Relaxed structures from a DFT study of Ta(NtBu)(NEt2)3 adsorbed on bare W(110)

They can include metastable forms and reference structures, such as a clean host or a free molecule. Learned potentials proposed many of the starting structures, and made any amorphous part.

A slab (C16H39N4TaW84), relaxed in r2SCAN+rVV10 with the first 42 atoms held:
144
Lattice="12.9382 0 0 -5.9863 11.47 0 0 0 31" pbc="T T F"
W 3.862 0.273 5
W 11.586 0.819 5
W 6.373 1.365 5
W 1.159 1.912 5
W 8.883 2.458 5
W 3.669 3.004 5
W -1.545 3.55 5
W 6.179 4.096 5
W 0.966 4.643 5
W 8.69 5.189 5
W 3.476 5.735 5
W -1.738 6.281 5
W 5.986 6.827 5
W 0.772 7.374 5
W 8.497 7.92 5
W 3.283 8.466 5
W -1.931 9.012 5
W 5.793 9.558 5
W 0.579 10.104 5
W -4.635 10.651 5
W 3.09 11.197 5
W 0 0 7.235
W 7.724 0.546 7.235
W 2.51 1.092 7.235
W 10.235 1.639 7.235
W 5.021 2.185 7.235
W -0.193 2.731 7.235
W 7.531 3.277 7.235
W 2.317 3.823 7.235
W 10.042 4.37 7.235
W 4.828 4.916 7.235
W -0.386 5.462 7.235
W 7.338 6.008 7.235
W 2.124 6.554 7.235
W -3.09 7.101 7.235
W 4.635 7.647 7.235
W -0.579 8.193 7.235
W 7.145 8.739 7.235
W 1.931 9.285 7.235
W -3.283 9.832 7.235
W 4.441 10.378 7.235
W -0.772 10.924 7.235
W 3.865 0.275 9.468
W 11.575 0.793 9.502
W 6.373 1.364 9.46
W 1.143 1.897 9.479
W 8.888 2.461 9.476
W 3.667 3.004 9.462
W -1.553 3.529 9.488
W 6.175 4.096 9.466
W 0.962 4.64 9.453
W 8.689 5.192 9.467
W 3.48 5.739 9.464
W -1.744 6.274 9.473
W 5.984 6.83 9.467
W 0.771 7.378 9.465
W 8.498 7.922 9.463
W 3.298 8.494 9.496
W -1.931 9.011 9.47
W 5.802 9.572 9.491
W 0.58 10.102 9.471
W -4.637 10.654 9.473
W 3.101 11.214 9.482
W 7.7 0.548 11.601
W 2.546 1.114 11.618
W 5.017 2.186 11.631
W -0.18 2.717 11.62
W 7.495 3.282 11.585
W 2.33 3.835 11.609
W 4.824 4.907 11.624
W -0.381 5.467 11.62
W 7.337 5.999 11.613
W 2.097 6.531 11.596
W -3.08 7.097 11.629
W -0.592 8.183 11.634
W 7.148 8.717 11.611
W 1.908 9.286 11.645
W -3.263 9.827 11.6
W -0.773 10.928 11.626
W 10.053 4.399 11.668
W 4.619 7.635 11.659
W 10.201 1.631 11.777
W -5.954 11.469 11.784
W 4.446 10.378 11.909
H -1.865 3.744 13.558
H 3.737 7.475 13.576
H 1.873 8.801 13.735
H 6.702 8.971 13.711
H 9.295 4.027 13.753
H 8.259 0.853 13.91
H 2.308 1.268 13.857
H 0.282 2.955 13.897
H -3.825 10.22 13.901
N 4.4 10.237 13.993
N 0.54 0.083 14.121
N 9.983 2.062 14.09
H 7.351 3.236 14.104
Ta 11.373 0.441 14.214
C 10.19 3.522 14.197
C 4.18 7.821 14.545
H 8.098 8.178 14.526
C -4.728 10.321 14.539
C 1.434 1.189 14.551
C 8.677 1.569 14.643
H 5.259 7.704 14.556
C 7.429 9.037 14.55
C 2.199 9.318 14.667
H 1.822 10.337 14.677
C 0.835 2.557 14.766
H 1.641 3.275 14.94
C 3.714 9.244 14.861
C 7.617 2.602 14.963
H 6.699 2.077 15.237
H -2.316 5.329 15.178
H 3.752 7.106 15.254
H 1.68 8.74 15.437
H 6.788 8.964 15.431
H 1.901 0.895 15.499
H 8.859 0.969 15.542
C 10.497 4.286 15.485
H -4.322 10.481 15.548
H 0.154 2.561 15.617
H 7.901 3.26 15.785
H -1.51 3.961 15.944
H 9.704 4.249 16.232
N 11.477 0.735 16.287
C 3.996 9.47 16.346
H 10.04 2.221 16.51
H 6.994 10.776 16.497
H 5.053 9.335 16.565
H 3.712 10.472 16.649
H 3.434 8.745 16.938
C 10.724 1.662 17.134
C 6.42 11.447 17.129
H 0.96 1.558 17.396
H 11.41 2.409 17.559
H 5.862 10.792 17.812
H 9.103 0.432 17.939
C 0.437 0.801 17.982
C 9.916 1.069 18.29
H 1.185 0.135 18.418
H -0.068 1.307 18.807
H 9.469 1.888 18.857
H 10.523 0.485 18.984

A slab (C16H39N4TaW84), relaxed in r2SCAN+rVV10 with the first 42 atoms held:
144
Lattice="12.9382 0 0 -5.9863 11.47 0 0 0 31" pbc="T T F"
W 3.862 0.273 5
W 11.586 0.819 5
W 6.373 1.365 5
W 1.159 1.912 5
W 8.883 2.458 5
W 3.669 3.004 5
W -1.545 3.55 5
W 6.179 4.096 5
W 0.966 4.643 5
W 8.69 5.189 5
W 3.476 5.735 5
W -1.738 6.281 5
W 5.986 6.827 5
W 0.772 7.374 5
W 8.497 7.92 5
W 3.283 8.466 5
W -1.931 9.012 5
W 5.793 9.558 5
W 0.579 10.104 5
W -4.635 10.651 5
W 3.09 11.197 5
W 0 0 7.235
W 7.724 0.546 7.235
W 2.51 1.092 7.235
W 10.235 1.639 7.235
W 5.021 2.185 7.235
W -0.193 2.731 7.235
W 7.531 3.277 7.235
W 2.317 3.823 7.235
W 10.042 4.37 7.235
W 4.828 4.916 7.235
W -0.386 5.462 7.235
W 7.338 6.008 7.235
W 2.124 6.554 7.235
W -3.09 7.101 7.235
W 4.635 7.647 7.235
W -0.579 8.193 7.235
W 7.145 8.739 7.235
W 1.931 9.285 7.235
W -3.283 9.832 7.235
W 4.441 10.378 7.235
W -0.772 10.924 7.235
W 3.86 0.271 9.468
W 11.584 0.821 9.467
W 6.372 1.369 9.466
W 1.159 1.915 9.462
W 8.899 2.485 9.495
W 3.669 3.003 9.47
W -1.537 3.565 9.491
W 6.181 4.093 9.469
W 0.963 4.646 9.473
W 8.703 5.206 9.485
W 3.479 5.736 9.467
W -1.75 6.257 9.505
W 5.987 6.827 9.461
W 0.757 7.36 9.479
W 8.499 7.92 9.474
W 3.281 8.465 9.463
W -1.939 8.99 9.488
W 5.791 9.558 9.469
W 0.576 10.102 9.454
W -4.635 10.651 9.468
W 3.093 11.2 9.464
W 7.698 0.523 11.598
W 2.521 1.092 11.627
W 5.01 2.176 11.634
W -0.189 2.709 11.611
W 7.509 3.272 11.645
W 2.337 3.819 11.6
W 4.83 4.918 11.626
W 7.319 6.001 11.594
W 2.156 6.577 11.617
W 4.632 7.648 11.623
W -0.579 8.182 11.627
W 7.128 8.748 11.602
W 1.941 9.297 11.607
W -3.274 9.864 11.63
W 4.44 10.368 11.625
W -0.774 10.93 11.621
W 6.954 11.46 11.614
W 10.221 1.622 11.655
W -0.355 5.46 11.78
W -3.128 7.114 11.805
W 10.044 4.368 11.902
H 9.371 1.441 13.594
H -2.557 9.336 13.646
H -0.624 2.965 13.718
H 7.498 2.776 13.753
H 1.957 6.695 13.825
H 1.786 4.211 13.897
H 7.958 6.109 13.887
H -0.099 8.399 13.897
N 10.004 4.21 13.992
H 6.866 8.521 14.032
N 0.169 5.551 14.123
N -3.411 7.449 14.101
Ta -1.956 5.881 14.208
H 0.768 2.175 14.539
C 0.884 4.317 14.539
C 1.084 6.646 14.527
C -2.964 8.811 14.541
H 10.9 1.685 14.555
C 9.82 1.794 14.557
C 0.101 3.036 14.557
C 8.237 6.894 14.614
C 7.823 3.258 14.702
C 0.524 8.031 14.73
H -4.73 10.099 14.674
H 7.42 4.265 14.759
H 6.139 7.148 14.84
C 7.027 7.786 14.834
H 1.351 8.743 14.809
C 9.343 3.213 14.872
H -2.057 8.695 15.142
H 9.406 1.077 15.272
C -3.858 9.812 15.258
H -0.539 2.972 15.44
H -3.247 10.711 15.377
H 7.333 2.637 15.458
H 1.295 4.478 15.546
H 8.411 6.341 15.548
H 1.564 6.356 15.47
H -0.086 8.085 15.632
H 7.064 8.337 15.772
N -1.846 6.258 16.271
H -4.171 9.491 16.252
C 9.64 3.462 16.352
H -0.327 4.847 16.499
H -3.385 7.645 16.5
H 10.704 3.363 16.559
H 9.332 4.461 16.647
H 9.108 2.729 16.961
C -0.9 5.529 17.121
C -2.608 7.194 17.102
H 0.643 7.069 17.331
H -1.959 8.028 17.417
H -1.45 4.886 17.822
C 0.071 6.376 17.946
H 8.933 5.846 18.104
C -3.287 6.63 18.351
H 0.779 5.715 18.453
H -0.439 6.957 18.716
H -3.835 7.436 18.843
H -2.584 6.223 19.079

A slab (C16H39N4TaW84), relaxed in r2SCAN+rVV10 with the first 42 atoms held:
144
Lattice="12.9382 0 0 -5.9863 11.47 0 0 0 31" pbc="T T F"
W 3.862 0.273 5
W 11.586 0.819 5
W 6.373 1.365 5
W 1.159 1.912 5
W 8.883 2.458 5
W 3.669 3.004 5
W -1.545 3.55 5
W 6.179 4.096 5
W 0.966 4.643 5
W 8.69 5.189 5
W 3.476 5.735 5
W -1.738 6.281 5
W 5.986 6.827 5
W 0.772 7.374 5
W 8.497 7.92 5
W 3.283 8.466 5
W -1.931 9.012 5
W 5.793 9.558 5
W 0.579 10.104 5
W -4.635 10.651 5
W 3.09 11.197 5
W 0 0 7.235
W 7.724 0.546 7.235
W 2.51 1.092 7.235
W 10.235 1.639 7.235
W 5.021 2.185 7.235
W -0.193 2.731 7.235
W 7.531 3.277 7.235
W 2.317 3.823 7.235
W 10.042 4.37 7.235
W 4.828 4.916 7.235
W -0.386 5.462 7.235
W 7.338 6.008 7.235
W 2.124 6.554 7.235
W -3.09 7.101 7.235
W 4.635 7.647 7.235
W -0.579 8.193 7.235
W 7.145 8.739 7.235
W 1.931 9.285 7.235
W -3.283 9.832 7.235
W 4.441 10.378 7.235
W -0.772 10.924 7.235
W 3.877 0.29 9.507
W 11.588 0.821 9.469
W 6.364 1.353 9.494
W 1.162 1.906 9.48
W 8.885 2.461 9.472
W 3.653 2.974 9.492
W -1.546 3.554 9.467
W 6.171 4.08 9.479
W 0.965 4.638 9.467
W 8.686 5.181 9.468
W 3.478 5.735 9.464
W -1.742 6.281 9.463
W 5.985 6.833 9.455
W 0.772 7.37 9.467
W 8.497 7.924 9.453
W 3.283 8.469 9.467
W -1.924 9.031 9.476
W 5.799 9.566 9.469
W 0.575 10.105 9.47
W -4.612 10.68 9.498
W 3.09 11.197 9.461
W 7.76 0.529 11.603
W 10.231 1.65 11.612
W -0.204 2.75 11.61
W 2.298 3.839 11.6
W 10.04 4.38 11.643
W 4.815 4.957 11.579
W -0.399 5.459 11.633
W 7.341 6.041 11.614
W 2.117 6.557 11.621
W -3.101 7.076 11.6
W 4.633 7.665 11.634
W -0.577 8.163 11.604
W 7.125 8.726 11.608
W 1.949 9.261 11.606
W -3.275 9.818 11.606
W 4.439 10.369 11.62
W 12.915 0.002 11.665
W 7.54 3.309 11.664
W 4.995 2.18 11.799
W -0.721 10.92 11.779
W 2.51 1.11 11.935
H 12.564 0.679 13.599
H 7.245 2.337 13.649
H 6.798 4.09 13.654
H -1.031 8.269 13.78
H -3.351 9.802 13.808
H 7.906 0.34 13.875
N 2.463 0.964 14.018
H 0.606 2.935 14.041
H 3.397 3.699 13.956
H 5.173 5.567 14.002
H 1.207 9.374 14.048
N 5.252 2.728 14.066
N -0.667 10.348 14.146
C 6.675 3.12 14.202
H -5.487 10.636 14.205
Ta 4.405 0.783 14.266
C 0.157 0.172 14.449
H -3.28 8.108 14.36
C -2.873 9.108 14.526
C -1.364 9.086 14.468
C 4.247 3.683 14.651
C 0.715 10.146 14.671
C 1.606 11.346 14.824
C 1.291 1.067 14.942
C 4.702 5.109 14.886
C 0.8 2.511 15.036
H 3.822 5.718 15.105
H 12.297 0.087 15.191
H 8.464 3.592 15.19
H 2.541 11.03 15.295
H 7.121 0.637 15.444
H -1.003 8.729 15.443
H 1.546 3.151 15.512
C 7.454 3.312 15.504
H -3.229 9.461 15.496
H -0.125 2.564 15.614
H 3.851 3.281 15.588
H 5.406 5.204 15.714
H 0.617 9.696 15.667
H 7.529 2.413 16.11
H 7.069 4.12 16.125
N 4.781 0.924 16.319
C 1.622 0.604 16.36
H -4.087 11.02 16.378
H -1.565 10.343 16.469
H 5.397 2.898 16.589
H 2.439 1.186 16.772
H 0.742 0.73 16.994
C -1.363 11.18 17.133
C 5.167 2.032 17.194
H 0.774 10.896 17.503
H 6.102 1.786 17.713
H 3.234 2.856 17.789
H -2.253 11.257 17.773
C -0.177 10.817 18.031
C 4.14 2.453 18.247
H -0.29 9.786 18.375
H 3.847 1.631 18.903
H 4.571 3.236 18.873
H -0.122 11.45 18.918

A slab (C16H39N4TaW84), relaxed in r2SCAN+rVV10 with the first 42 atoms held:
144
Lattice="12.9382 0 0 -5.9863 11.47 0 0 0 31" pbc="T T F"
W 3.862 0.273 5
W 11.586 0.819 5
W 6.373 1.365 5
W 1.159 1.912 5
W 8.883 2.458 5
W 3.669 3.004 5
W -1.545 3.55 5
W 6.179 4.096 5
W 0.966 4.643 5
W 8.69 5.189 5
W 3.476 5.735 5
W -1.738 6.281 5
W 5.986 6.827 5
W 0.772 7.374 5
W 8.497 7.92 5
W 3.283 8.466 5
W -1.931 9.012 5
W 5.793 9.558 5
W 0.579 10.104 5
W -4.635 10.651 5
W 3.09 11.197 5
W 0 0 7.235
W 7.724 0.546 7.235
W 2.51 1.092 7.235
W 10.235 1.639 7.235
W 5.021 2.185 7.235
W -0.193 2.731 7.235
W 7.531 3.277 7.235
W 2.317 3.823 7.235
W 10.042 4.37 7.235
W 4.828 4.916 7.235
W -0.386 5.462 7.235
W 7.338 6.008 7.235
W 2.124 6.554 7.235
W -3.09 7.101 7.235
W 4.635 7.647 7.235
W -0.579 8.193 7.235
W 7.145 8.739 7.235
W 1.931 9.285 7.235
W -3.283 9.832 7.235
W 4.441 10.378 7.235
W -0.772 10.924 7.235
W 3.855 0.252 9.478
W 11.587 0.817 9.467
W 6.373 1.363 9.456
W 1.159 1.913 9.468
W 8.884 2.455 9.461
W 3.671 3.004 9.465
W -1.548 3.549 9.466
W 6.18 4.099 9.464
W 0.966 4.646 9.467
W 8.701 5.202 9.475
W 3.476 5.732 9.468
W -1.723 6.311 9.492
W 5.986 6.825 9.469
W 0.77 7.379 9.478
W 8.507 7.936 9.488
W 3.282 8.466 9.468
W -1.946 8.994 9.506
W 5.793 9.559 9.463
W 0.558 10.078 9.496
W -4.631 10.648 9.474
W 3.085 11.195 9.469
W 12.922 0.017 11.608
W 7.742 0.566 11.609
W 2.508 1.118 11.608
W 10.232 1.632 11.639
W 5.03 2.211 11.604
W -0.19 2.726 11.616
W 7.521 3.261 11.63
W 2.331 3.824 11.633
W 10.035 4.338 11.593
W 4.823 4.907 11.645
W -0.364 5.447 11.592
W 7.312 5.988 11.612
W 2.135 6.54 11.617
W 4.636 7.636 11.609
W 7.117 8.74 11.613
W 4.448 10.392 11.619
W -0.782 10.941 11.607
W 1.957 9.289 11.655
W -3.05 7.087 11.811
W -3.326 9.82 11.781
W -0.56 8.179 11.919
H 2.36 8.778 13.629
H 7.756 6.453 13.686
H 2.883 0.936 13.804
H -0.74 10.959 13.825
H -1.168 5.714 13.892
H 7.234 8.636 13.877
N -3.117 6.403 14.05
H 1.444 6.451 13.993
N -0.482 8.345 14.006
H -5.285 11.272 14.015
N -3.414 10.317 14.149
H 10.374 3.553 14.191
Ta -2.424 8.436 14.248
H 1.383 10.226 14.221
H 8.241 3.963 14.315
H 5.12 1.16 14.424
C 3.237 0.124 14.489
C 8.428 6.139 14.518
C 1.776 9.241 14.468
C 4.744 0.144 14.56
C -1.974 5.621 14.636
C -4.809 10.497 14.648
C 7.228 9.296 14.761
C 0.689 8.275 14.931
H 6.198 9.632 14.892
C -2.103 4.148 14.987
H 6.877 4.807 15.035
C 7.968 4.772 14.997
C 1.272 6.863 14.997
H -1.085 3.764 15.101
H 2.553 9.365 15.228
H 8.16 6.863 15.289
H 2.859 0.462 15.464
H -1.591 6.137 15.523
H 0.6 6.171 15.508
H 2.228 6.872 15.526
H -0.886 11.245 15.525
H 7.512 8.663 15.602
H -4.746 10.944 15.649
H 10.297 3.97 15.916
H 8.332 4.53 15.995
N -2.861 8.212 16.286
C 0.319 8.678 16.359
H -0.006 9.717 16.409
H 9.623 6.181 16.521
H -2.575 10.272 16.477
H -0.48 8.049 16.74
H 1.193 8.569 17.005
C -3.227 7.072 17.13
C -2.759 9.416 17.124
H -4.904 9.691 17.46
H 8.71 7.23 17.56
H -1.875 9.356 17.774
H -1.28 6.45 17.887
C -3.965 9.725 18.014
C -2.261 6.741 18.269
H -3.854 10.728 18.43
H -2.658 5.898 18.84
H -4.046 9.032 18.853
H -2.12 7.57 18.962

The free adsorbate (C16H39N4Ta), relaxed in r2SCAN+rVV10:
60
C16H39N4Ta
Ta 0.236 -0.024 0.02
C -2.163 -3.04 1.008
C -0.898 -3.021 0.14
C 0.152 -3.962 0.744
C -1.243 -3.476 -1.284
N -0.371 -1.689 0.095
H -2.58 -4.048 1.066
H -2.92 -2.375 0.589
H -1.932 -2.7 2.019
H -0.223 -4.988 0.788
H 0.409 -3.641 1.755
H 1.062 -3.951 0.142
H -0.349 -3.462 -1.911
H -1.979 -2.802 -1.726
H -1.652 -4.489 -1.282
C -3.482 1.59 -1.289
C -2.373 0.559 -1.472
N -1.026 1.02 -1.14
C -0.54 2.1 -2.002
C -0.739 3.511 -1.452
H -3.386 2.421 -1.989
H -3.475 1.993 -0.275
H -4.453 1.123 -1.467
H -2.388 0.208 -2.517
H -2.587 -0.309 -0.847
H -1.028 2.015 -2.984
H 0.529 1.949 -2.194
H -0.35 4.252 -2.155
H -0.208 3.637 -0.507
H -1.789 3.731 -1.267
C 1.753 -0.277 3.643
C 0.331 -0.178 3.1
N 0.243 0.656 1.905
C 0.091 2.076 2.206
C -1.34 2.469 2.556
H 1.784 -0.88 4.553
H 2.157 0.709 3.881
H 2.407 -0.738 2.899
H -0.334 0.214 3.881
H -0.031 -1.178 2.851
H 0.771 2.359 3.023
H 0.412 2.667 1.343
H -1.71 1.905 3.413
H -1.405 3.532 2.798
H -1.994 2.265 1.706
C 1.968 -1.045 -3.216
C 2.351 -1.29 -1.76
N 2.023 -0.159 -0.888
C 3.099 0.822 -0.872
C 2.801 2.031 -0.008
H 2.257 -1.891 -3.844
H 2.453 -0.152 -3.615
H 0.887 -0.909 -3.299
H 3.428 -1.501 -1.688
H 1.826 -2.174 -1.396
H 4.022 0.342 -0.512
H 3.314 1.158 -1.898
H 3.64 2.728 -0.025
H 1.924 2.575 -0.372
H 2.62 1.736 1.028

A slab (C16H39N4TaW84), relaxed in rev-vdW-DF2 with the first 42 atoms held:
144
Lattice="12.9809 0 0 -6.0061 11.5079 0 0 0 31.1023" pbc="T T F"
W 3.875 0.274 5.016
W 11.624 0.822 5.016
W 6.394 1.369 5.016
W 1.163 1.918 5.016
W 8.912 2.466 5.016
W 3.681 3.014 5.016
W -1.55 3.562 5.016
W 6.199 4.109 5.016
W 0.969 4.658 5.016
W 8.719 5.206 5.016
W 3.487 5.754 5.016
W -1.744 6.302 5.016
W 6.006 6.849 5.016
W 0.774 7.398 5.016
W 8.525 7.946 5.016
W 3.294 8.494 5.016
W -1.937 9.042 5.016
W 5.812 9.589 5.016
W 0.581 10.137 5.016
W -4.65 10.686 5.016
W 3.1 11.234 5.016
W 0 0 7.259
W 7.75 0.548 7.259
W 2.518 1.096 7.259
W 10.269 1.644 7.259
W 5.038 2.192 7.259
W -0.194 2.74 7.259
W 7.556 3.288 7.259
W 2.325 3.836 7.259
W 10.075 4.384 7.259
W 4.844 4.932 7.259
W -0.387 5.48 7.259
W 7.362 6.028 7.259
W 2.131 6.576 7.259
W -3.1 7.124 7.259
W 4.65 7.672 7.259
W -0.581 8.22 7.259
W 7.169 8.768 7.259
W 1.937 9.316 7.259
W -3.294 9.864 7.259
W 4.456 10.412 7.259
W -0.775 10.96 7.259
W 3.879 0.275 9.496
W 11.613 0.794 9.535
W 6.394 1.368 9.489
W 1.146 1.902 9.508
W 8.918 2.466 9.506
W 3.678 3.014 9.49
W -1.558 3.539 9.517
W 6.195 4.11 9.495
W 0.965 4.655 9.483
W 8.718 5.208 9.497
W 3.49 5.759 9.492
W -1.749 6.295 9.501
W 6.004 6.852 9.496
W 0.774 7.401 9.493
W 8.526 7.948 9.493
W 3.311 8.523 9.524
W -1.937 9.041 9.499
W 5.82 9.607 9.525
W 0.584 10.135 9.5
W -4.654 10.69 9.503
W 3.116 11.252 9.514
W 7.725 0.549 11.64
W 2.558 1.115 11.646
W 7.521 3.294 11.621
W 2.339 3.847 11.642
W 7.361 6.02 11.649
W 2.102 6.554 11.63
W 7.173 8.748 11.644
W -3.272 9.86 11.637
W 5.036 2.193 11.665
W -0.185 2.726 11.656
W 10.082 4.414 11.692
W 4.843 4.921 11.659
W -0.384 5.487 11.654
W -3.091 7.125 11.664
W 4.635 7.661 11.688
W -0.595 8.212 11.671
W 1.913 9.318 11.666
W -0.775 10.964 11.662
W 10.234 1.63 11.824
W -5.975 11.505 11.831
W 4.464 10.417 11.96
H 3.715 7.518 13.604
H -1.807 3.724 13.653
H 9.385 4.056 13.761
H 1.859 8.975 13.841
H 6.737 9.011 13.771
H 8.283 0.857 13.949
H 2.332 1.287 13.908
H 0.39 3.021 13.903
H -3.819 10.268 13.925
N 10.014 2.066 14.14
H 7.402 3.283 14.11
N 4.425 10.262 14.052
N 0.558 0.095 14.171
Ta 11.417 0.441 14.27
C 10.257 3.525 14.256
H 5.285 7.702 14.546
C 1.451 1.209 14.607
C 4.198 7.832 14.574
H 8.165 8.213 14.553
C 7.484 9.073 14.603
C -4.721 10.367 14.582
C 8.694 1.588 14.685
C 0.852 2.582 14.816
C 2.238 9.36 14.82
C 3.763 9.258 14.937
C 7.628 2.63 14.977
H 1.876 10.386 14.955
H 1.659 3.284 15.085
H 6.687 2.109 15.211
H -2.344 5.346 15.26
H 3.784 7.097 15.284
H 6.865 8.984 15.508
H 1.918 0.911 15.564
H 8.861 0.993 15.6
H 0.097 2.575 15.612
C 10.501 4.294 15.56
H 1.745 8.704 15.557
H -4.295 10.529 15.591
H 7.885 3.284 15.823
H -1.561 3.971 16.066
H 9.669 4.255 16.276
N 11.525 0.74 16.354
C 4.113 9.449 16.418
H 10.048 2.203 16.574
H 5.185 9.3 16.595
H 7.079 10.864 16.562
H 3.845 10.452 16.757
H 3.567 8.709 17.022
C 12.482 0.009 17.2
C 10.736 1.643 17.204
H 0.955 1.639 17.474
H 11.406 2.402 17.654
H 5.936 10.834 17.884
H 9.109 0.375 17.969
C 0.443 0.864 18.061
C 9.918 1.019 18.344
H 1.212 0.213 18.505
H -0.081 1.36 18.89
H 9.451 1.83 18.923
H 10.526 0.427 19.041

A slab (C16H39N4TaW84), relaxed in vdW-DF2 with the first 42 atoms held:
144
Lattice="13.2824 0 0 -6.1456 11.7751 0 0 0 31.8246" pbc="T T F"
W 3.965 0.28 5.133
W 11.894 0.841 5.133
W 6.543 1.401 5.133
W 1.19 1.963 5.133
W 9.119 2.523 5.133
W 3.767 3.084 5.133
W -1.586 3.644 5.133
W 6.343 4.205 5.133
W 0.992 4.766 5.133
W 8.921 5.327 5.133
W 3.568 5.888 5.133
W -1.784 6.448 5.133
W 6.145 7.009 5.133
W 0.792 7.57 5.133
W 8.723 8.131 5.133
W 3.37 8.691 5.133
W -1.982 9.252 5.133
W 5.947 9.812 5.133
W 0.594 10.373 5.133
W -4.758 10.934 5.133
W 3.172 11.495 5.133
W 0 0 7.427
W 7.929 0.56 7.427
W 2.577 1.121 7.427
W 10.507 1.683 7.427
W 5.155 2.243 7.427
W -0.198 2.804 7.427
W 7.731 3.364 7.427
W 2.379 3.925 7.427
W 10.309 4.486 7.427
W 4.956 5.047 7.427
W -0.396 5.607 7.427
W 7.533 6.168 7.427
W 2.181 6.728 7.427
W -3.172 7.29 7.427
W 4.758 7.85 7.427
W -0.594 8.411 7.427
W 7.335 8.972 7.427
W 1.982 9.532 7.427
W -3.37 10.094 7.427
W 4.559 10.654 7.427
W -0.792 11.215 7.427
W 3.968 0.281 9.718
W 6.545 1.398 9.714
W 1.173 1.946 9.733
W 9.127 2.516 9.73
W 3.764 3.085 9.715
W -1.595 3.621 9.737
W 6.342 4.204 9.72
W 0.989 4.764 9.708
W 8.921 5.328 9.719
W 3.568 5.889 9.714
W -1.785 6.447 9.72
W 6.142 7.009 9.716
W 0.793 7.571 9.717
W 8.72 8.134 9.716
W 3.39 8.724 9.749
W -1.983 9.253 9.724
W 0.598 10.369 9.721
W -4.765 10.941 9.729
W 3.195 11.514 9.749
W 11.878 0.809 9.788
W 5.955 9.839 9.754
W 7.916 0.559 11.912
W 2.615 1.132 11.908
W 5.159 2.246 11.938
W -0.19 2.801 11.921
W 7.709 3.367 11.904
W 2.394 3.933 11.921
W 10.303 4.516 11.917
W 4.957 5.034 11.937
W -0.397 5.617 11.928
W 7.531 6.162 11.919
W 2.155 6.705 11.908
W -3.166 7.298 11.937
W 4.752 7.835 11.929
W -0.607 8.405 11.948
W 7.339 8.957 11.904
W 1.959 9.531 11.927
W -3.353 10.086 11.914
W -0.793 11.216 11.931
W 10.48 1.665 12.143
W -6.124 11.772 12.14
W 4.578 10.667 12.325
H 3.931 7.766 14.082
H -1.685 3.658 14.302
H 9.898 4.114 14.284
H 7.053 9.077 14.308
H 1.942 9.418 14.29
H 2.325 1.256 14.412
H 0.463 3.018 14.438
H -3.999 10.468 14.38
H 8.502 0.963 14.459
N 4.532 10.511 14.511
H 7.752 3.436 14.568
N 0.558 0.076 14.713
N 10.301 2.067 14.673
Ta 11.701 0.412 14.772
C 10.659 3.525 14.833
C 1.491 1.2 15.134
C 4.257 8.052 15.093
C -4.834 10.588 15.088
C 8.919 1.667 15.189
H 5.33 7.903 15.187
C 7.673 9.28 15.19
C 0.915 2.6 15.343
H 8.381 8.455 15.294
C 2.299 9.641 15.304
C 7.887 2.778 15.433
C 3.834 9.501 15.427
H 6.919 2.306 15.623
H 1.738 3.273 15.606
H 1.966 10.648 15.557
H 3.751 7.346 15.758
H -2.268 5.301 15.941
H 1.796 8.926 15.961
H 7.001 9.273 16.047
H 1.957 0.902 16.079
H 9.025 1.099 16.117
H 0.18 2.62 16.145
H -4.356 10.76 16.059
C 10.844 4.249 16.19
H 8.133 3.405 16.291
H -1.566 3.892 16.733
H 9.977 4.201 16.847
N 11.828 0.679 16.908
C 4.174 9.699 16.922
H 5.236 9.557 17.115
H 7.291 11.113 17.118
H 10.296 2.094 17.19
H 3.888 10.685 17.263
H 3.627 8.957 17.51
C 11.003 1.552 17.796
C 6.676 11.731 17.756
H 0.963 1.614 18.051
H 11.653 2.311 18.249
H 6.156 11.036 18.429
H 9.394 0.261 18.585
C 0.472 0.831 18.631
C 10.205 0.892 18.951
H 1.249 0.193 19.061
H -0.055 1.306 19.46
H 10.827 0.292 19.617
H 9.756 1.689 19.55
